Relaxed crystal structures

Na2ZnSn (P63/mmc), relaxed in r2SCAN+rVV10:
{"group": "P6_3/mmc", "cell": {"a": 4.727, "c": 10.118}, "sites": [["Zn", "2b", 0, 0, 0.25], ["Sn", "2c", "1/3", "2/3", 0.25], ["Na", "4f", "1/3", "2/3", 0.5846]]}

ZnSnSb2 (P-4m2), relaxed in r2SCAN+rVV10:
{"group": "P-4m2", "cell": {"a": 4.46, "c": 6.243}, "sites": [["Zn", "1a", 0, 0, 0], ["Sn", "1c", 0.5, 0.5, 0.5], ["Sb", "2g", 0, 0.5, 0.2222]]}

ZnSn3Sb2 (I-4m2), relaxed in r2SCAN+rVV10:
{"group": "I-4m2", "cell": {"a": 4.524, "c": 18.955}, "sites": [["Zn", "2a", 0, 0, 0], ["Sb", "4f", 0, 0.5, 0.0716], ["Sn", "4e", 0, 0, 0.3375], ["Sn", "2d", 0, 0.5, 0.75]]}

ZnSn2As2 (I41/amd), relaxed in r2SCAN+rVV10:
{"group": "I4_1/amd", "origin": 1, "cell": {"a": 4.271, "c": 29.571}, "sites": [["Zn", "4a", 0, 0, 0], ["As", "8e", 0, 0, 0.2078], ["Sn", "8e", 0, 0, 0.4047]]}

K2ZnSn (P63/mmc), relaxed in r2SCAN+rVV10:
{"group": "P6_3/mmc", "cell": {"a": 4.944, "c": 12.318}, "sites": [["Zn", "2b", 0, 0, 0.25], ["Sn", "2c", "1/3", "2/3", 0.25], ["K", "4f", "1/3", "2/3", 0.5894]]}

ZnSnSb2 (P-42c), relaxed in r2SCAN+rVV10:
{"group": "P-42c", "cell": {"a": 6.279, "c": 12.607}, "sites": [["Zn", "2e", 0, 0, 0], ["Zn", "2d", 0, 0.5, 0.25], ["Sn", "2f", 0.5, 0.5, 0], ["Sn", "2b", 0.5, 0, 0.25], ["Sb", "8n", 0.2228, 0.2495, 0.1249]]}

ZnSnSb2 (P3m1), relaxed in r2SCAN+rVV10:
{"group": "P3m1", "cell": {"a": 4.209, "c": 7.359}, "sites": [["Sn", "1a", 0, 0, 0], ["Sb", "1b", "1/3", "2/3", 0.2087], ["Sb", "1c", "2/3", "1/3", 0.71], ["Zn", "1b", "1/3", "2/3", 0.5619]]}
